Relaxed point defects in Ba2Sr2Zr3O8Se2 (I4/mmm)

Each is one defect in a periodic cell, named by the atoms that it adds and removes. Nearby atoms may have rearranged, and its site needn't be the most stable one. Unless it was free, the lattice is the bulk crystal's, which may come from another functional.

Zr in place of one O atom (Ba10O39Se10Sr10Zr16, charge -2), loosely relaxed in r2SCAN:
85
Lattice="8.4477 4.2239 0 4.2239 -8.4477 0 2.1119 2.1119 -16.4173" pbc="T T T"
Zr 6.327 -6.332 -16.37
Zr 10.607 -2.112 -16.403
O 6.332 4.192 -16.413
O 4.221 2.106 -16.309
Ba 8.48 -4.187 -14.297
O 10.379 -2.11 -14.313
Zr 12.722 -2.112 -14.321
O 6.425 -1.997 -14.305
Ba 8.505 -0.072 -14.292
Ba 4.229 0.045 -14.296
Ba 12.86 0.508 -14.268
O 6.377 1.983 -14.313
O 10.592 2.106 -14.311
Ba 8.491 3.719 -14.266
Zr 6.315 -6.332 -12.27
O 4.22 2.097 -12.34
O 10.567 -4.261 -12.242
O 6.38 -4.173 -12.151
Zr 6.404 -2.083 -12.152
Zr 10.618 -2.114 -12.227
O 4.244 -2.028 -12.184
O 10.624 0.013 -12.171
O 8.463 2.012 -12.195
Zr 6.312 2.091 -12.204
O 8.453 -2.059 -12.148
O 6.324 0.007 -12.135
Zr 10.59 2.102 -12.147
O 10.561 4.186 -12.11
O 12.694 -2.128 -11.998
Sr 4.207 -0.013 -10.17
Sr 8.455 -0.009 -10.166
Sr 4.242 -4.28 -10.143
Sr 8.438 -4.195 -10.149
Sr 8.473 4.263 -10.141
Se 6.322 2.123 -9.487
Se 6.387 -6.331 -9.447
Se 6.312 -2.102 -9.434
Se 10.542 -2.122 -9.442
Se 10.568 2.085 -9.441
Se 4.226 -4.22 -6.942
Se 8.457 -4.223 -6.935
Se 4.237 -0.005 -6.932
Se 8.448 0.007 -6.938
Se 8.454 4.22 -6.936
Sr 6.344 -6.338 -6.277
Sr 10.563 -2.11 -6.279
Sr 6.34 2.116 -6.261
Sr 6.345 -2.115 -6.25
Sr 10.565 2.112 -6.243
O 4.224 -6.33 -4.222
Zr 4.23 -4.223 -4.206
O 6.335 -4.226 -4.223
Zr 8.456 -4.231 -4.181
O 10.568 -4.227 -4.21
O 4.238 -2.109 -4.218
O 8.457 -2.115 -4.222
O 2.124 -0.007 -4.235
Zr 4.23 0 -4.191
O 6.342 -0.009 -4.187
Zr 8.456 -0.003 -4.205
O 10.563 0.019 -4.226
O 4.24 2.106 -4.228
O 8.448 2.109 -4.203
Zr 8.458 4.228 -4.176
Ba 6.345 -6.328 -2.095
O 4.216 -4.214 -2.146
O 8.429 -4.246 -2.147
Ba 2.104 -2.112 -2.101
Ba 6.368 -2.118 -2.104
Ba 10.587 -2.127 -2.099
O 4.176 0.017 -2.118
O 8.472 -0.027 -2.141
Ba 6.346 2.123 -2.094
O 8.486 4.247 -2.144
O 10.582 -4.227 -0.223
O 4.273 -6.289 -0.061
O 6.341 -4.194 -0.073
O 4.221 -2.104 -0.09
O 8.46 -2.101 -0.066
O 8.481 2.079 -0.119
O 2.135 -4.185 -0.029
Zr 4.288 -4.2 -0.043
Zr 4.209 -0.017 -0.009
O 6.347 -0.043 -0.043
Zr 8.479 -0.007 -0.044

Zr in place of one O atom (Ba10O39Se10Sr10Zr16, charge -4), loosely relaxed in r2SCAN:
85
Lattice="8.4477 4.2239 0 4.2239 -8.4477 0 2.1119 2.1119 -16.4173" pbc="T T T"
O 10.48 -4.23 -16.41
O 12.628 -2.302 -16.386
O 4.21 -2.088 -16.384
Zr 10.581 -2.096 -16.413
Zr 6.403 -2.036 -16.392
O 8.551 -1.949 -16.395
O 6.54 0.083 -16.355
O 4.343 1.87 -16.394
Zr 6.345 2.124 -16.405
Zr 10.602 2.097 -16.41
O 10.63 4.139 -16.357
Zr 10.583 6.269 -16.387
Ba 8.399 -4.188 -14.376
Ba 4.25 -0.012 -14.355
O 10.576 -2.093 -14.271
Ba 8.461 0 -14.339
Ba 12.668 -0.02 -14.258
O 6.395 2.143 -14.267
O 10.54 2.073 -14.265
Ba 8.484 4.24 -14.346
O 6.391 -1.922 -14.19
O 2.162 1.931 -14.188
Zr 6.352 -6.349 -12.215
O 6.339 -4.224 -12.214
O 4.222 -2.133 -12.166
Zr 6.349 -2.092 -12.214
Zr 10.565 -2.12 -12.218
O 12.684 -2.096 -12.162
Zr 6.344 2.126 -12.217
Zr 10.566 2.104 -12.204
O 10.636 -4.217 -12.119
O 8.46 -2.128 -12.138
O 6.334 0.034 -12.095
O 10.524 -0.01 -12.116
O 4.251 2.125 -12.144
O 8.456 2.095 -12.147
O 10.56 4.189 -12.11
Sr 4.222 -4.228 -10.178
Sr 8.457 -4.219 -10.197
Sr 4.234 0.003 -10.17
Sr 8.449 0.005 -10.189
Sr 8.468 4.226 -10.182
Se 10.563 -2.12 -9.452
Se 6.351 -6.323 -9.445
Se 6.345 -2.118 -9.442
Se 6.345 2.127 -9.448
Se 10.564 2.103 -9.448
Se 4.209 -4.209 -6.97
Se 8.43 -4.217 -6.971
Se 4.228 0.017 -6.952
Se 8.43 0.005 -6.956
Se 8.452 4.211 -6.963
Sr 6.306 -6.331 -6.26
Sr 10.568 -2.115 -6.29
Sr 10.57 2.119 -6.252
Sr 6.319 -2.109 -6.241
Sr 6.323 2.136 -6.244
O 4.176 -6.329 -4.309
O 6.319 -4.285 -4.26
O 10.544 -4.21 -4.254
O 4.23 -2.095 -4.263
O 8.362 -2.122 -4.274
O 2.127 0.009 -4.25
O 6.328 -0.002 -4.251
O 10.522 -0.004 -4.254
O 4.3 2.104 -4.283
Zr 8.409 -4.264 -4.234
Zr 4.213 -4.227 -4.189
Zr 4.214 -0.001 -4.194
Zr 8.409 0.038 -4.229
O 8.426 2.109 -4.243
Zr 8.444 4.251 -4.184
Ba 10.296 -2.126 -2.383
O 4.22 -4.124 -2.178
O 8.476 4.181 -2.174
Ba 6.37 -6.301 -2.085
O 8.446 -4.223 -2.144
O 4.258 0.009 -2.132
O 8.441 0.001 -2.144
Ba 6.357 2.142 -2.06
Ba 2.112 -2.115 -2.045
Ba 6.315 -2.119 -2.05
Zr 3.827 -6.338 -0.411
O 8.484 -2.105 -0.015
O 6.373 0.074 -0.017

Zr in place of one O atom (Ba10O39Se10Sr10Zr16, charge +3, atomic moments summing to 0.7 μB), loosely relaxed in r2SCAN:
85
Lattice="8.4477 4.2239 0 4.2239 -8.4477 0 2.1119 2.1119 -16.4173" pbc="T T T"
O 8.398 -2.1 -16.406
O 6.286 -0.003 -16.389
O 10.52 0.001 -16.369
Ba 8.393 -4.244 -14.597
Ba 8.396 4.179 -14.463
O 6.308 -6.319 -14.378
O 6.225 -2.143 -14.354
Ba 4.185 0.02 -14.448
Ba 8.413 -0.004 -14.406
Ba 12.634 0 -14.424
O 10.575 -2.172 -14.307
O 10.569 2.128 -14.311
O 6.328 2.183 -14.326
Zr 6.247 -6.504 -12.392
O 8.379 -2.333 -12.365
O 12.655 -2.27 -12.316
Zr 10.546 -2.105 -12.275
Zr 6.213 -1.998 -12.348
O 10.302 -0.028 -12.275
O 6.238 0.053 -12.289
Zr 6.351 2.142 -12.276
Zr 10.526 2.055 -12.275
O 4.189 2.301 -12.316
O 8.429 2.349 -12.277
O 4.219 -2.339 -12.177
O 10.738 4.19 -12.193
O 10.275 -4.195 -11.995
Zr 8.073 -4.215 -11.396
Sr 8.603 4.249 -10.219
Sr 4.275 0.008 -10.095
Sr 4.393 -4.007 -9.99
Sr 8.628 -0.049 -10.023
Se 6.656 -6.011 -9.713
Se 6.751 -2.314 -9.639
Se 10.913 -1.864 -9.557
Se 6.523 1.883 -9.552
Se 10.601 2.163 -9.51
Sr 9.533 -4.163 -8.861
Se 4.145 0.05 -6.968
Se 8.203 4.216 -7.016
Se 4.189 -4.198 -6.895
Se 8.414 -0.042 -6.909
Se 8.134 -4.273 -6.608
Sr 6.153 -6.426 -6.255
Sr 10.471 2.134 -6.317
Sr 6.23 -2.035 -6.225
Sr 6.271 2.034 -6.054
Sr 10.503 -2.046 -6.001
O 2.031 0.019 -4.301
O 4.149 -6.339 -4.243
Zr 4.183 -4.199 -4.191
O 10.495 -4.216 -4.165
O 4.164 -2.103 -4.215
Zr 4.141 -0.001 -4.199
O 6.266 -0.005 -4.248
Zr 8.393 -0.009 -4.182
O 10.497 -0.018 -4.183
O 8.363 2.112 -4.23
Zr 8.364 4.213 -4.207
Zr 8.368 -4.228 -4.059
O 8.408 -2.106 -4.119
O 4.2 2.096 -4.081
O 6.258 -4.231 -4.012
Ba 6.267 -6.348 -2.15
Ba 2.055 -2.126 -2.161
O 8.426 4.212 -2.151
O 4.12 -4.202 -2.111
Ba 6.273 -2.1 -2.125
Ba 10.511 -2.095 -2.115
O 4.153 -0.052 -2.126
O 8.372 0.021 -2.105
Ba 6.273 2.088 -2.119
O 8.418 -4.197 -2.033
Zr 4.168 -4.219 -0.063
Zr 12.612 -4.239 -0.086
Zr 4.179 -0.015 -0.052
O 4.18 -6.342 -0.049
O 8.414 -6.346 -0.045
Zr 8.409 -4.222 -0.003
O 10.525 -4.22 -0.021
O 2.067 -0.029 -0.022
O 6.29 -0.024 -0.001
Zr 8.407 -0.006 -0.034
O 10.504 0.002 -0.024
O 8.385 2.109 0

Zr in place of one O atom (Ba10O39Se10Sr10Zr16, charge +1, atomic moments summing to 0.7 μB), loosely relaxed in r2SCAN:
85
Lattice="8.4477 4.2239 0 4.2239 -8.4477 0 2.1119 2.1119 -16.4173" pbc="T T T"
O 8.393 -2.097 -16.406
Zr 10.519 -2.1 -16.386
O 10.51 0.008 -16.384
Ba 8.387 -4.23 -14.586
O 6.237 -6.331 -14.396
O 6.165 -2.132 -14.39
Ba 4.177 0.035 -14.37
Ba 12.599 -0.009 -14.354
Ba 8.382 4.206 -14.361
O 10.584 -2.157 -14.307
Ba 8.396 0.02 -14.319
O 10.562 2.137 -14.319
O 6.347 2.153 -14.329
O 8.373 -2.203 -12.451
Zr 6.244 -6.421 -12.365
Zr 6.227 -2.035 -12.362
O 4.194 2.146 -12.417
O 12.621 -2.178 -12.263
O 8.428 2.282 -12.27
O 4.198 -2.294 -12.2
Zr 10.474 -2.128 -12.224
O 6.322 0.034 -12.236
O 10.367 -0.01 -12.24
Zr 6.277 2.149 -12.224
Zr 10.509 2.095 -12.248
O 10.7 4.184 -12.155
O 10.348 -4.214 -12.114
Zr 7.95 -4.249 -11.456
Sr 8.602 4.26 -10.201
Sr 4.322 -4.104 -10.138
Sr 8.571 -0.06 -10.137
Sr 4.269 -0.029 -10.142
Se 6.64 -6.089 -9.653
Se 6.68 -2.335 -9.639
Se 10.828 -1.941 -9.479
Se 6.536 1.908 -9.488
Se 10.595 2.132 -9.483
Sr 9.25 -4.224 -9.087
Se 4.183 0.034 -6.958
Se 8.302 4.224 -6.979
Se 4.224 -4.195 -6.915
Se 8.432 -0.043 -6.914
Se 8.281 -4.236 -6.605
Sr 6.23 -6.389 -6.271
Sr 10.503 2.122 -6.303
Sr 6.267 -2.053 -6.225
Sr 10.54 -2.059 -6.088
Sr 6.315 2.051 -6.101
O 2.06 0.023 -4.266
O 4.164 -6.333 -4.235
Zr 4.196 -4.204 -4.19
O 4.182 -2.102 -4.22
Zr 4.166 0.003 -4.18
O 6.286 -0.001 -4.242
Zr 8.409 -0.007 -4.175
O 10.514 -0.007 -4.198
O 8.384 2.114 -4.229
Zr 8.39 4.22 -4.198
O 6.281 -4.229 -4.054
O 10.517 -4.215 -4.134
O 8.414 -2.103 -4.103
O 4.21 2.103 -4.086
Zr 8.393 -4.223 -4.041
Ba 6.279 -6.345 -2.127
O 4.142 -4.199 -2.124
Ba 2.064 -2.114 -2.129
Ba 6.282 -2.097 -2.092
Ba 10.519 -2.09 -2.098
O 4.17 -0.043 -2.118
O 8.376 0.028 -2.109
Ba 6.287 2.094 -2.089
O 8.45 4.21 -2.146
O 8.394 -4.198 -2.027
O 4.184 -6.336 -0.073
O 10.516 -4.21 -0.064
Zr 12.607 -4.232 -0.058
O 10.498 0.004 -0.071
O 8.421 -6.339 -0.048
Zr 4.158 -4.21 -0.046
O 4.172 -2.109 -0.002
O 2.068 -0.018 -0.013
Zr 4.188 -0.007 -0.008
O 6.294 -0.008 -0.018
Zr 8.405 0.005 -0.009
O 8.389 2.114 -0.015

Zr in place of one O atom (Ba10O39Se10Sr10Zr16, charge +5, atomic moments summing to 0.4 μB), loosely relaxed in r2SCAN:
85
Lattice="8.4477 4.2239 0 4.2239 -8.4477 0 2.1119 2.1119 -16.4173" pbc="T T T"
O 6.262 -4.197 -16.415
O 6.264 0.029 -16.407
O 8.375 2.116 -16.36
O 8.355 -2.066 -16.343
O 10.475 0.022 -16.329
Ba 8.378 -4.23 -14.665
Ba 8.397 0.04 -14.509
Ba 12.632 0.011 -14.462
Ba 4.12 0.065 -14.518
Ba 8.361 4.239 -14.522
O 6.253 -6.367 -14.384
O 10.547 -2.216 -14.278
O 6.054 -2.019 -14.341
O 10.671 2.14 -14.289
O 6.238 2.215 -14.32
Zr 6.207 -6.489 -12.406
O 6.315 -4.158 -12.434
Zr 6.301 -1.872 -12.403
O 8.34 2.34 -12.401
O 4.092 2.421 -12.35
O 8.328 -2.269 -12.345
O 12.618 -2.241 -12.252
Zr 10.553 -2.056 -12.274
O 10.319 -0.007 -12.291
O 5.916 0.084 -12.28
Zr 10.301 2.092 -12.317
Zr 6.238 2.172 -12.303
O 10.607 4.2 -12.227
O 10.087 -4.184 -11.891
Zr 8.009 -4.174 -11.386
Sr 8.723 4.309 -10.087
Sr 4.45 -4.115 -9.883
Sr 4.393 0.004 -9.945
Sr 8.742 -0.086 -9.805
Se 6.793 -6.009 -9.665
Se 6.778 -2.339 -9.667
Se 6.67 1.87 -9.644
Se 10.724 2.144 -9.636
Se 10.914 -1.941 -9.535
Sr 9.627 -4.267 -8.801
Se 8.191 4.215 -7.017
Se 4.163 -4.173 -6.894
Se 8.376 -0.001 -6.874
Se 4.136 0.077 -6.947
Se 8.13 -4.201 -6.638
Sr 10.463 2.16 -6.28
Sr 6.153 -6.381 -6.204
Sr 6.202 -2.014 -6.137
Sr 10.475 -2.029 -6.007
Sr 6.244 2.06 -5.975
O 4.123 -6.317 -4.257
O 2.004 0.037 -4.298
Zr 4.152 -4.181 -4.197
O 10.467 -4.207 -4.171
O 4.135 -2.081 -4.217
Zr 4.113 0.023 -4.194
O 6.239 0.017 -4.233
Zr 8.371 0.013 -4.165
O 10.471 0.008 -4.171
O 8.339 2.135 -4.206
Zr 8.339 4.239 -4.205
O 6.232 -4.202 -4.051
Zr 8.343 -4.201 -4.076
O 8.382 -2.083 -4.117
O 4.165 2.123 -4.101
Ba 6.238 -6.317 -2.175
Ba 2.024 -2.096 -2.181
O 8.387 4.26 -2.153
O 4.12 -4.197 -2.115
Ba 6.246 -2.078 -2.144
Ba 10.482 -2.075 -2.133
O 4.134 -0.017 -2.125
O 8.326 0.022 -2.093
Ba 6.246 2.114 -2.13
O 8.353 -4.17 -2.035
Zr 4.125 -4.184 -0.091
Zr 12.579 -4.211 -0.105
Zr 4.149 0.011 -0.075
O 10.474 0.027 -0.072
O 8.374 -6.319 -0.042
Zr 8.377 -4.194 -0.019
O 10.484 -4.182 -0.018
O 2.03 0.01 -0.03
Zr 8.39 0.022 -0.049
O 8.339 2.131 -0.021

Zr in place of one O atom (Ba10O39Se10Sr10Zr16, charge -1, atomic moments summing to 0.7 μB), loosely relaxed in r2SCAN:
85
Lattice="8.4477 4.2239 0 4.2239 -8.4477 0 2.1119 2.1119 -16.4173" pbc="T T T"
Zr 10.592 -2.114 -16.409
Zr 2.129 2.115 -16.396
O 6.329 4.196 -16.41
O 4.226 2.104 -16.309
Ba 8.472 -4.194 -14.306
O 10.361 -2.111 -14.315
Zr 12.727 -2.1 -14.329
O 6.431 -2.012 -14.307
Ba 8.492 -0.062 -14.297
Ba 4.236 0.031 -14.303
Ba 12.815 0.541 -14.265
O 6.366 1.985 -14.314
O 10.585 2.104 -14.309
Ba 8.494 3.69 -14.264
O 4.22 2.095 -12.358
Zr 6.334 -6.333 -12.256
O 10.564 -4.259 -12.252
O 6.383 -4.172 -12.164
Zr 10.601 -2.118 -12.229
O 4.247 -2.043 -12.197
O 10.629 0.008 -12.19
O 8.463 2.025 -12.208
Zr 6.308 2.089 -12.207
Zr 6.407 -2.08 -12.148
O 8.451 -2.052 -12.14
O 6.324 0.007 -12.14
Zr 10.59 2.1 -12.139
O 10.569 4.186 -12.128
O 12.691 -2.128 -12.046
Sr 4.205 0.002 -10.156
Sr 4.257 -4.276 -10.137
Sr 8.426 -4.207 -10.134
Sr 8.453 -0.009 -10.148
Sr 8.486 4.259 -10.133
Se 6.376 -6.335 -9.454
Se 10.553 -2.125 -9.469
Se 6.332 2.131 -9.501
Se 10.57 2.081 -9.454
Se 6.317 -2.096 -9.446
Se 4.223 -4.219 -6.93
Se 8.449 -4.219 -6.926
Se 4.244 -0.005 -6.921
Se 8.439 0.008 -6.925
Se 8.456 4.215 -6.93
Sr 6.344 -6.338 -6.276
Sr 10.567 -2.124 -6.277
Sr 6.329 2.131 -6.26
Sr 6.339 -2.123 -6.248
Sr 10.568 2.12 -6.243
O 4.23 -6.33 -4.215
Zr 4.231 -4.223 -4.208
O 6.335 -4.225 -4.203
Zr 8.458 -4.228 -4.186
O 10.566 -4.227 -4.207
O 4.238 -2.108 -4.207
O 8.454 -2.113 -4.211
O 2.123 -0.007 -4.214
Zr 4.23 0.002 -4.192
O 6.342 -0.004 -4.179
Zr 8.457 -0.002 -4.203
O 10.562 0.018 -4.221
O 4.235 2.106 -4.217
O 8.45 2.109 -4.196
Zr 8.456 4.227 -4.185
Ba 6.344 -6.328 -2.109
O 4.201 -4.213 -2.14
O 8.443 -4.25 -2.141
Ba 2.108 -2.113 -2.117
Ba 6.368 -2.117 -2.119
Ba 10.592 -2.131 -2.109
O 4.188 0.017 -2.11
O 8.476 -0.029 -2.13
Ba 6.355 2.128 -2.101
O 8.46 4.247 -2.142
O 10.582 -4.227 -0.185
O 4.285 -6.293 -0.063
Zr 4.29 -4.201 -0.051
O 6.34 -4.188 -0.085
O 4.225 -2.105 -0.089
O 8.464 -2.104 -0.053
O 8.493 2.083 -0.111
O 2.139 -4.197 -0.005
Zr 4.213 -0.016 -0.011
O 6.35 -0.031 -0.023
Zr 8.482 -0.009 -0.049

Zr in place of one O atom (Ba10O39Se10Sr10Zr16, charge -3, atomic moments summing to 0.7 μB), loosely relaxed in r2SCAN:
85
Lattice="8.4477 4.2239 0 4.2239 -8.4477 0 2.1119 2.1119 -16.4173" pbc="T T T"
O 10.474 -4.228 -16.405
O 12.633 -2.324 -16.385
O 4.226 -2.103 -16.385
Zr 10.587 -2.098 -16.408
Zr 6.408 -2.024 -16.391
O 8.557 -1.955 -16.397
O 6.535 0.083 -16.352
O 4.338 1.892 -16.401
Zr 6.349 2.119 -16.399
Zr 10.604 2.096 -16.409
O 10.656 4.132 -16.363
Zr 10.586 6.256 -16.386
Ba 8.393 -4.216 -14.375
O 10.582 -2.093 -14.273
Ba 4.249 -0.006 -14.342
Ba 8.462 0.002 -14.324
O 6.389 2.143 -14.266
O 10.55 2.067 -14.268
Ba 8.49 4.226 -14.331
O 6.389 -1.939 -14.195
Ba 12.674 0 -14.223
O 2.153 1.938 -14.192
Zr 6.357 -6.352 -12.209
O 6.355 -4.224 -12.22
O 4.233 -2.129 -12.17
Zr 6.354 -2.091 -12.21
Zr 10.572 -2.119 -12.212
O 12.686 -2.099 -12.16
O 4.251 2.127 -12.152
Zr 6.35 2.121 -12.209
O 8.464 2.098 -12.159
Zr 10.569 2.107 -12.201
O 10.626 -4.215 -12.145
O 8.471 -2.126 -12.149
O 6.347 0.031 -12.103
O 10.547 -0.009 -12.127
O 10.572 4.189 -12.108
Sr 4.235 -4.228 -10.162
Sr 8.455 -4.217 -10.188
Sr 4.242 0.007 -10.158
Sr 8.454 0.001 -10.182
Sr 8.467 4.228 -10.172
Se 10.571 -2.113 -9.456
Se 6.349 2.135 -9.451
Se 10.568 2.102 -9.453
Se 6.355 -6.324 -9.443
Se 6.35 -2.111 -9.444
Se 4.216 -4.204 -6.952
Se 8.428 -4.216 -6.967
Se 8.427 0.007 -6.956
Se 8.447 4.201 -6.956
Se 4.217 0.013 -6.945
Sr 6.302 -6.334 -6.275
Sr 10.567 -2.111 -6.311
Sr 6.311 2.135 -6.26
Sr 10.563 2.12 -6.262
Sr 6.321 -2.104 -6.249
O 4.164 -6.327 -4.293
O 6.318 -4.28 -4.256
O 10.531 -4.201 -4.251
O 4.224 -2.092 -4.252
O 8.357 -2.115 -4.265
O 4.267 2.112 -4.268
Zr 8.399 -4.263 -4.242
Zr 4.205 -4.225 -4.188
O 2.11 0.014 -4.239
Zr 4.207 -0.005 -4.196
O 6.32 0.016 -4.244
O 10.524 0.005 -4.248
Zr 8.395 0.051 -4.236
O 8.412 2.115 -4.243
Zr 8.434 4.252 -4.184
Ba 10.267 -2.105 -2.404
O 8.453 -4.227 -2.151
O 4.236 -4.129 -2.174
O 8.463 4.174 -2.169
Ba 6.4 -6.33 -2.073
Ba 2.103 -2.115 -2.06
Ba 6.314 -2.11 -2.057
O 4.258 0.008 -2.129
O 8.444 0.001 -2.148
Ba 6.349 2.125 -2.07
Zr 3.782 -6.337 -0.45
O 8.502 -2.112 -0.033
O 6.38 0.072 -0.012

Zr in place of one Se atom (Ba10O40Se9Sr10Zr16, charge +2, atomic moments summing to 1.1 μB), loosely relaxed in r2SCAN:
85
Lattice="8.4477 4.2239 0 4.2239 -8.4477 0 2.1119 2.1119 -16.4173" pbc="T T T"
Zr 6.325 -2.098 -16.398
Zr 10.57 -2.107 -16.4
O 12.669 -2.111 -16.367
Zr 14.763 -2.118 -16.386
O 6.333 -0.004 -16.362
Zr 6.337 2.095 -16.399
O 6.363 -6.328 -14.306
Ba 8.441 -4.233 -14.292
O 6.349 -2.163 -14.329
O 10.543 -2.127 -14.33
Ba 4.205 0.002 -14.302
Ba 8.448 -0.001 -14.297
Ba 12.673 0.002 -14.304
O 6.295 2.135 -14.33
O 10.554 2.13 -14.334
Ba 8.446 4.224 -14.303
O 10.557 -4.226 -12.253
O 4.22 -2.113 -12.267
O 6.316 -0.002 -12.269
O 10.571 -0.005 -12.261
O 8.442 2.122 -12.263
Zr 6.33 -6.336 -12.171
O 6.322 -4.235 -12.18
Zr 6.334 -2.108 -12.236
O 8.441 -2.131 -12.243
Zr 10.547 -2.114 -12.237
O 12.673 -2.119 -12.2
O 4.211 2.116 -12.174
Zr 6.336 2.109 -12.236
Zr 10.553 2.105 -12.246
O 10.556 4.23 -12.192
Sr 4.213 -4.229 -10.296
Sr 8.435 -4.223 -10.284
Sr 4.219 0.01 -10.286
Sr 8.452 4.216 -10.294
Sr 8.447 -0.005 -10.118
Se 6.306 -2.108 -9.521
Se 10.557 -2.135 -9.521
Se 6.34 2.131 -9.523
Se 10.578 2.106 -9.526
Zr 6.316 -6.333 -8.195
Se 4.403 -4.469 -7.042
Se 8.196 -4.41 -7.035
Se 8.445 -0.002 -6.966
Se 4.035 0.243 -7.041
Se 8.687 4.407 -7.035
Sr 10.519 -2.181 -6.369
Sr 6.261 -2.072 -6.375
Sr 10.625 2.074 -6.375
Sr 6.369 2.18 -6.376
Sr 6.333 -6.339 -5.396
O 10.555 -4.227 -4.462
O 4.221 -2.114 -4.469
O 8.492 -2.122 -4.285
O 6.324 -0.052 -4.284
O 10.564 0.045 -4.287
O 8.396 2.118 -4.282
Zr 8.443 -0.001 -4.231
O 4.206 -6.323 -4.09
Zr 4.183 -4.194 -4.146
O 6.346 -4.214 -4.088
Zr 8.474 -4.188 -4.148
O 2.094 -0.014 -4.089
Zr 4.256 -0.033 -4.146
O 4.233 2.094 -4.086
Zr 8.412 4.185 -4.143
O 8.443 -0.002 -2.155
O 8.573 -4.169 -2.127
O 4.166 -4.1 -2.127
Ba 2.074 -2.103 -2.077
Ba 6.362 -2.121 -2.077
Ba 10.565 -2.084 -2.076
O 4.27 -0.136 -2.127
Ba 6.324 2.083 -2.076
O 8.321 4.169 -2.123
Ba 6.33 -6.34 -1.952
O 4.224 -6.335 -0.072
O 6.337 -4.232 -0.072
O 2.102 0.002 -0.072
O 4.217 2.106 -0.075
O 8.431 -2.111 -0.015
O 6.331 0.012 -0.016
Zr 8.443 0 0
O 10.555 -0.013 -0.02
O 8.454 2.111 -0.021

Zr in place of one Se atom (Ba10O40Se9Sr10Zr16, charge +4), relaxed in r2SCAN:
85
Lattice="8.4477 4.2239 0 4.2239 -8.4477 0 2.1119 2.1119 -16.4173" pbc="T T T"
Zr 6.332 -2.095 -16.395
Zr 10.586 -2.099 -16.395
O 12.677 -2.107 -16.359
Zr 14.762 -2.119 -16.415
Zr 6.338 2.085 -16.395
O 6.338 -0.006 -16.346
O 6.37 -6.32 -14.316
Ba 8.467 -4.216 -14.314
O 6.354 -2.18 -14.326
O 10.558 -2.121 -14.326
Ba 4.222 -0.016 -14.331
Ba 8.455 0 -14.3
Ba 12.661 0.024 -14.332
O 6.286 2.137 -14.327
O 10.558 2.144 -14.333
Ba 8.43 4.209 -14.33
Zr 6.336 -6.333 -12.285
O 4.225 -2.11 -12.252
O 6.308 -0.009 -12.258
O 8.437 2.135 -12.253
Zr 10.548 2.111 -12.254
O 10.559 -4.223 -12.244
Zr 6.346 -2.111 -12.241
O 8.454 -2.137 -12.235
Zr 10.557 -2.105 -12.241
O 12.692 -2.117 -12.166
O 10.59 0.008 -12.248
Zr 6.335 2.104 -12.243
O 10.564 4.246 -12.161
O 6.329 -4.247 -12.14
O 4.203 2.116 -12.139
Sr 4.18 -4.186 -10.369
Sr 8.479 -4.184 -10.356
Sr 4.26 -0.034 -10.37
Sr 8.42 4.183 -10.364
Sr 8.454 -0.003 -10.09
Se 6.313 -2.137 -9.51
Se 10.59 -2.14 -9.514
Se 6.315 2.137 -9.515
Se 10.58 2.143 -9.514
Zr 6.328 -6.34 -8.054
Se 4.505 -4.544 -7.091
Se 8.117 -4.512 -7.084
Se 3.947 0.329 -7.091
Se 8.774 4.496 -7.083
Se 8.447 -0.004 -6.983
Sr 10.528 -2.161 -6.355
Sr 6.284 -2.076 -6.353
Sr 10.61 2.076 -6.357
Sr 6.373 2.16 -6.355
Sr 6.336 -6.335 -5.236
O 10.561 -4.224 -4.551
O 4.222 -2.113 -4.554
O 8.515 -2.125 -4.335
O 6.321 -0.066 -4.329
Zr 8.446 0.001 -4.25
O 10.574 0.065 -4.327
O 8.385 2.126 -4.331
O 4.183 -6.314 -4.086
Zr 4.18 -4.176 -4.126
O 6.36 -4.18 -4.089
Zr 8.498 -4.178 -4.127
Zr 4.268 -0.051 -4.126
O 2.089 -0.041 -4.087
O 4.265 2.088 -4.085
Zr 8.399 4.178 -4.131
O 8.444 0.001 -2.174
O 8.606 -4.153 -2.132
O 4.165 -4.067 -2.133
Ba 2.067 -2.105 -2.068
Ba 6.383 -2.124 -2.063
Ba 10.569 -2.061 -2.068
O 4.287 -0.162 -2.133
Ba 6.32 2.064 -2.069
O 8.291 4.153 -2.135
Ba 6.344 -6.333 -1.906
O 4.231 -6.335 -0.093
O 6.346 -4.233 -0.073
O 2.103 0.005 -0.089
O 4.221 2.107 -0.076
O 8.436 -2.105 -0.013
O 6.332 0.014 -0.014
Zr 8.444 0.004 -0.007
O 10.559 -0.011 -0.019
O 8.457 2.116 -0.027
